Relaxed structures: Fm-3m BaF2(111) on R-3m GeSb2Te4(0001)

1 cell of BaF2(111) on 1 of GeSb2Te4(0001), with [1-10] along [1-210]; the film is strained by −2.1% and −2.1% in the plane and +1.9% along its normal. The learned potential PET-MAD placed the film on the substrate, for up to three pairs of terminations. DFT then relaxed up to 6 Å on each side of the interface, with the rest of the substrate held and the rest of the film rigid, and the same atoms of each slab alone.

The strained slab of Fm-3m BaF2(111) alone (6 Ba and 12 F atoms), relaxed in r2SCAN+rVV10:
18
Lattice="4.2598 0 0 -2.1299 3.6891 0 0 0 33.6" pbc="T T F"
F 0.063 0.173 6.852
Ba 0.061 2.632 7.735
F 2.194 1.402 8.692
F 0.065 2.634 10.401
Ba 2.192 1.402 11.354
F 0.063 0.172 12.302
F 2.194 1.402 14.052
Ba 0.064 0.172 14.988
F 0.064 2.631 15.924
F 0.064 0.172 17.674
Ba 0.063 2.631 18.61
F 2.193 1.402 19.547
F 0.064 2.631 21.296
Ba 2.191 1.401 22.244
F 0.064 0.174 23.196
F 2.193 1.399 24.908
Ba 0.062 0.168 25.863
F 0.064 2.63 26.748
